Relaxed surfaces of NiBe (P213)

Miller indices refer to the conventional cell with roughly a = 4.2 Å. A slab's termination, or an adsorbate's site, needn't be the most stable one. Unless it was free, the lattice is the bulk crystal's, which may come from another functional.

A (100) slab (12 Be and 12 Ni atoms), relaxed in r2SCAN:
24
Lattice="4.1603 0 0 0 4.1603 0 0 0 25.2339" pbc="T T F"
Ni 0.554 0.577 7.102
Be 1.468 2.595 7.172
Be 2.64 0.714 7.782
Ni 3.538 2.735 7.83
Be 0.651 1.454 9.072
Ni 1.51 3.566 9.092
Ni 2.722 1.462 9.931
Be 3.558 3.502 9.898
Ni 0.611 0.614 11.144
Be 1.446 2.714 11.157
Be 2.715 0.647 11.986
Ni 3.551 2.701 12.015
Be 0.635 1.433 13.248
Ni 1.471 3.54 13.219
Ni 2.691 1.466 14.09
Be 3.526 3.526 14.077
Ni 0.641 0.618 15.303
Be 1.478 2.739 15.336
Ni 3.59 2.674 16.142
Be 2.731 0.626 16.162
Ni 1.457 3.506 17.404
Be 0.559 1.366 17.452
Ni 2.635 1.503 18.132
Be 3.548 3.645 18.062

A (210) slab (24 Be and 24 Ni atoms), relaxed in r2SCAN:
48
Lattice="4.1603 0 0 0 9.3027 0 0 0 23.8545" pbc="T T F"
Ni 1.285 2.906 7.092
Be 0.687 7.489 7.123
Be 1.458 0.63 7.231
Ni 0.631 5.306 7.203
Be 3.298 2.047 7.385
Ni 2.761 6.78 7.381
Be 2.698 4.529 7.586
Ni 3.543 9.173 7.587
Ni 1.478 8.471 8.84
Be 0.668 3.829 8.917
Ni 0.582 1.586 9.001
Be 1.459 6.185 9.018
Ni 2.715 3.078 9.242
Be 3.514 7.723 9.221
Be 2.705 0.858 9.438
Ni 3.553 5.474 9.42
Be 0.679 0.085 10.704
Ni 1.505 4.759 10.74
Be 1.452 2.49 10.903
Ni 0.648 7.164 10.857
Be 3.553 4.012 11.081
Ni 2.729 8.652 11.106
Ni 3.569 1.75 11.272
Be 2.755 6.436 11.287
Ni 1.488 1.04 12.582
Be 0.675 5.658 12.567
Ni 0.649 3.441 12.748
Be 1.473 8.082 12.774
Be 3.533 0.301 12.952
Ni 2.729 4.93 12.997
Ni 3.585 7.335 13.115
Be 2.759 2.705 13.15
Be 0.625 1.933 14.416
Ni 1.473 6.62 14.434
Be 1.434 4.37 14.634
Ni 0.635 9.016 14.612
Be 3.54 5.908 14.837
Ni 2.662 1.205 14.854
Be 2.748 8.265 14.937
Ni 3.558 3.622 15.014
Ni 1.463 2.921 16.268
Be 0.618 7.564 16.268
Be 1.218 0.744 16.47
Ni 0.681 5.313 16.474
Be 3.539 2.161 16.623
Be 2.767 4.605 16.731
Ni 2.711 6.787 16.652
Ni 3.365 9.188 16.762

A (110) slab (16 Be and 16 Ni atoms), relaxed in r2SCAN with the first 12 atoms held:
32
Lattice="4.1603 0 0 0 5.8835 0 0 0 25.1803" pbc="T T F"
Ni 3.547 0.868 10.836
Be 0.639 4.979 10.836
Ni 2.694 4.413 11.439
Ni 0.613 2.942 11.703
Ni 1.467 0.603 12.307
Be 2.719 2.375 12.307
Be 3.521 0 12.874
Be 1.441 4.413 13.211
Be 0.639 2.038 13.778
Ni 3.547 3.809 13.778
Ni 2.694 1.471 14.381
Ni 0.613 0 14.645
Be 2.94 5.707 7.322
Be 1.43 4.042 7.371
Be 0.615 1.966 7.97
Ni 3.52 3.77 7.972
Ni 2.705 1.538 8.465
Ni 0.649 5.784 8.523
Ni 1.437 3.484 9.402
Be 2.699 5.326 9.431
Be 3.487 2.948 9.999
Be 1.412 1.364 10.201
Ni 1.455 3.535 15.23
Be 2.717 5.305 15.249
Be 3.502 2.959 15.823
Be 1.365 1.488 16.126
Be 0.5 4.913 16.625
Ni 3.492 0.843 16.772
Ni 2.591 4.482 17.333
Ni 0.512 2.961 17.583
Be 2.57 2.395 17.881
Ni 1.378 0.564 18.003

A (111) slab (20 Be and 20 Ni atoms), relaxed in r2SCAN with the first 16 atoms held:
40
Lattice="5.8835 0 0 2.9418 5.0953 0 0 0 25.7577" pbc="T T F"
Be 6.45 1.371 10.868
Be 3.846 3.919 10.868
Be 7.354 4.9 10.868
Ni 5.884 3.397 11.562
Be 2.942 1.698 11.794
Ni 1.471 0.153 12.547
Ni 5.016 1.198 12.547
Ni 2.338 3.745 12.547
Be 6.788 2.22 13.27
Be 4.413 3.202 13.27
Be 6.45 4.768 13.27
Ni 2.942 1.698 13.964
Be 0 0 14.196
Ni 5.28 2.047 14.949
Ni 7.354 3.549 14.949
Ni 5.016 4.594 14.949
Be 0 0 7.131
Ni 5.406 2.065 7.779
Ni 7.276 3.649 7.779
Ni 4.969 4.476 7.779
Be 3.816 0.581 8.411
Be 1.537 1.501 8.411
Be 3.473 3.014 8.411
Ni 0 0 9.172
Be 5.884 3.397 9.429
Ni 2.346 0.362 10.127
Ni 4.397 1.851 10.127
Ni 2.082 2.883 10.127
Be 3.843 0.527 15.641
Be 1.477 1.503 15.641
Be 3.505 3.065 15.641
Ni 0 0 16.371
Be 5.884 3.397 16.583
Ni 2.366 0.421 17.381
Ni 4.335 1.839 17.381
Ni 2.124 2.835 17.381
Be 6.392 1.415 17.869
Be 3.913 3.948 17.869
Be 7.346 4.828 17.869
Ni 5.884 3.397 18.63

A (211) slab (28 Be and 28 Ni atoms), relaxed in r2SCAN with the first 22 atoms held:
56
Lattice="5.8835 0 0 0 7.2058 0 0 0 25.1935" pbc="T T F"
Be 3.846 5.173 10.561
Be 2.942 2.771 10.693
Ni 1.471 1.063 10.888
Be 1.471 6.098 10.888
Ni 0 4.45 11.04
Ni 5.016 2.048 11.236
Be 3.508 0.369 11.41
Ni 2.338 4.45 12.085
Be 0.904 2.771 12.259
Be 0 0.369 12.391
Be 4.413 3.697 12.586
Ni 4.413 5.866 12.586
Ni 2.942 2.048 12.739
Ni 2.074 6.852 12.935
Be 0.567 5.173 13.108
Ni 5.28 2.048 13.784
Be 3.846 0.369 13.957
Be 2.942 5.173 14.09
Be 1.471 1.295 14.285
Ni 1.471 3.464 14.285
Ni 0 6.852 14.437
Ni 5.016 4.45 14.633
Ni 5.35 4.443 7.127
Be 3.797 2.807 7.304
Be 2.975 0.421 7.395
Ni 1.402 5.946 7.532
Ni 5.859 2.024 7.6
Be 1.455 3.73 7.594
Ni 4.987 6.794 7.802
Be 3.448 5.163 7.94
Ni 2.336 2.044 8.65
Be 0.862 0.399 8.872
Be 0.006 5.2 9.031
Be 4.44 1.301 9.153
Ni 4.406 3.492 9.201
Ni 2.934 6.851 9.341
Ni 2.079 4.445 9.536
Be 0.537 2.734 9.666
Ni 5.28 6.865 10.391
Be 3.51 2.772 14.784
Ni 2.344 6.856 15.494
Be 0.9 5.159 15.626
Be 5.881 2.825 15.815
Ni 4.397 1.092 16.001
Be 4.439 6.108 15.956
Ni 2.94 4.43 16.149
Ni 2.095 2.069 16.34
Be 0.573 0.477 16.4
Be 3.888 2.828 17.275
Ni 5.27 4.522 17.275
Be 2.923 0.415 17.494
Be 1.432 3.769 17.525
Ni 1.334 5.956 17.578
Ni 5.878 2.047 17.763
Be 3.419 5.486 17.915
Ni 5.05 6.907 17.901

A (221) slab (32 Be and 32 Ni atoms), relaxed in r2SCAN with the first 24 atoms held:
64
Lattice="5.8835 0 0 2.9418 8.8253 0 0 0 24.9142" pbc="T T F"
Ni 5.28 7.757 10.457
Be 0.567 0.112 10.874
Ni 5.884 2.25 10.99
Ni 2.074 5.305 11.15
Be 7.354 7.431 11.301
Ni 4.413 4.3 11.435
Be 3.846 6.486 11.568
Be 2.942 0.679 11.676
Ni 2.338 2.854 11.844
Be 6.45 4.035 12.261
Ni 5.884 6.173 12.377
Ni 5.016 0.402 12.537
Be 4.413 2.528 12.687
Ni 4.413 8.222 12.821
Be 0.904 1.583 12.955
Be 2.942 4.602 13.063
Ni 2.338 6.776 13.23
Be 6.45 7.957 13.648
Ni 2.942 1.27 13.764
Ni 5.016 4.325 13.924
Be 4.413 6.45 14.074
Ni 1.471 3.319 14.208
Be 6.788 5.506 14.341
Be 2.942 8.524 14.449
Ni 4.986 2.267 7.157
Ni 1.411 1.393 7.312
Be 4.471 4.492 7.323
Be 6.748 3.451 7.583
Be 3.014 6.463 7.623
Ni 8.328 8.696 7.697
Be 3.492 0.962 8.137
Ni 2.949 3.162 8.121
Ni 4.989 6.246 8.439
Be 4.472 8.391 8.502
Ni 7.286 5.304 8.608
Be 6.773 7.48 8.783
Be 5.9 1.606 8.932
Ni 5.304 3.831 9.123
Be 3.446 4.954 9.439
Ni 2.945 7.147 9.59
Ni 2.078 1.364 9.758
Be 1.538 3.517 9.885
Ni 4.402 0.373 10.05
Be 3.822 2.581 10.162
Be 5.887 5.579 10.315
Ni 5.278 1.873 14.604
Be 3.509 3.045 15.031
Ni 2.954 5.207 15.179
Ni 5.001 8.246 15.315
Be 1.438 1.531 15.407
Ni 7.367 7.22 15.613
Be 3.904 0.54 15.659
Be 5.874 3.614 15.812
Ni 5.315 5.81 16.027
Be 3.522 6.957 16.337
Ni 5.897 0.251 16.534
Ni 2.109 3.33 16.725
Be 7.354 5.409 16.757
Be 3.913 4.452 16.939
Ni 4.342 2.291 16.979
Be 5.878 7.581 17.103
Ni 2.389 0.95 17.201
Be 6.431 2.085 17.488
Ni 5.889 4.147 17.802

A (312) slab (40 Be and 40 Ni atoms), relaxed in r2SCAN with the first 29 atoms held:
80
Lattice="7.2058 0 0 -2.4019 8.9872 0 0 0 24.9983" pbc="T T F"
Be 0.369 3.875 10.995
Ni 4.45 1.473 11.081
Ni 2.048 2.362 11.11
Ni 1.063 0 11.209
Be 6.098 0 11.209
Be 2.771 6.593 11.337
Be 0.369 7.506 11.296
Ni 4.45 5.152 11.438
Be 5.173 7.085 12.107
Ni 2.048 4.683 12.193
Ni -0.354 5.572 12.222
Be 3.697 3.21 12.321
Ni 5.866 3.21 12.321
Be 2.771 0.816 12.449
Be 0.369 1.729 12.408
Ni 2.048 8.362 12.549
Be 5.173 1.307 13.219
Ni -0.354 7.893 13.305
Ni 4.45 8.782 13.333
Be 1.295 6.419 13.433
Ni 3.464 6.419 13.433
Be 5.173 4.938 13.52
Be 0.369 4.025 13.561
Ni 2.048 2.584 13.661
Be 2.771 4.517 14.331
Ni -0.354 2.115 14.417
Ni 4.45 3.004 14.445
Be 1.295 0.642 14.545
Ni 3.464 0.642 14.545
Ni 4.46 1.195 7.191
Ni 2.079 0.84 7.801
Ni -0.32 1.683 7.767
Be 5.253 3.105 7.917
Ni 3.536 8.379 7.903
Be 1.344 8.294 7.978
Be 0.41 6 8.115
Be 5.216 6.833 8.072
Ni 2.032 4.434 8.19
Be 2.749 6.434 8.698
Ni -0.281 4.04 8.812
Ni 4.409 4.903 8.838
Ni 3.45 2.552 8.912
Be 1.29 2.484 9.038
Be 0.394 0.184 9.133
Be 5.239 1.061 9.113
Ni -0.351 7.703 9.166
Be 2.76 0.665 9.884
Ni 4.442 7.234 9.966
Ni 2.052 8.125 10.01
Be -1.101 5.735 10.053
Ni 1.087 5.781 10.113
Be 5.171 3.408 10.211
Be 2.777 4.27 10.184
Ni -0.361 1.946 10.348
Be 5.179 7.21 14.646
Be 2.755 8.083 14.639
Ni -0.359 5.768 14.764
Be 0.429 7.723 15.354
Ni 4.423 5.331 15.572
Be 5.19 1.483 15.736
Ni 1.077 3.826 15.664
Be 6.093 3.832 15.669
Ni 1.986 6.186 15.693
Be 2.797 2.33 15.772
Ni 4.447 8.965 15.856
Be 0.482 1.858 16.458
Ni 2.14 8.574 16.634
Ni 2.095 0.318 16.716
Ni -1.288 7.034 16.737
Be 3.719 7.034 16.724
Be 2.825 4.541 16.819
Be 0.276 5.421 16.874
Ni 4.493 3.187 17.107
Be 5.381 5.101 17.492
Be 0.604 7.53 17.54
Be 3.731 1.258 17.721
Ni 5.933 1.291 17.715
Ni 2.03 2.698 17.69
Ni -0.341 3.467 17.679
Be -2.064 8.724 17.81

A (201) slab (24 Be and 24 Ni atoms), relaxed in r2SCAN:
48
Lattice="4.1603 0 0 0 9.3027 0 0 0 24.7616" pbc="T T F"
Ni 3.523 1.722 7.138
Ni 0.553 3.794 7.247
Be 0.655 0 7.624
Be 3.047 7.122 7.65
Be 2.644 3.618 7.993
Be 1.445 5.566 8.129
Ni 2.747 9.046 8.284
Ni 1.453 1.873 8.374
Ni 3.547 5.417 8.783
Ni 0.709 7.536 8.819
Be 3.497 1.594 9.235
Be 0.698 3.74 9.399
Be 2.792 7.352 9.812
Be 1.426 0.154 9.929
Ni 2.755 3.438 10.203
Ni 1.519 5.639 10.318
Ni 3.562 9.188 10.717
Ni 0.668 2.069 10.842
Be 3.576 5.319 11.021
Be 0.696 7.495 11.157
Be 2.775 1.772 11.682
Be 1.436 3.967 11.832
Ni 2.744 7.165 12.04
Ni 1.482 0.075 12.176
Ni 3.562 3.646 12.585
Ni 0.664 5.859 12.721
Be 3.516 9.056 12.93
Be 0.695 1.949 13.079
Be 2.776 5.529 13.604
Be 1.496 7.705 13.741
Ni 2.749 1.652 13.92
Ni 1.482 3.836 14.045
Ni 3.599 7.384 14.444
Ni 0.675 0.283 14.559
Be 3.506 3.567 14.833
Be 0.711 5.672 14.95
Be 2.778 9.283 15.362
Be 1.417 2.127 15.526
Ni 2.789 5.488 15.943
Ni 1.467 7.607 15.979
Ni 3.533 1.848 16.388
Ni 0.667 3.977 16.477
Be 3.525 7.458 16.633
Be 0.564 0.103 16.768
Be 2.735 3.721 17.138
Be 0.967 5.902 17.111
Ni 2.633 9.23 17.515
Ni 1.443 1.999 17.624
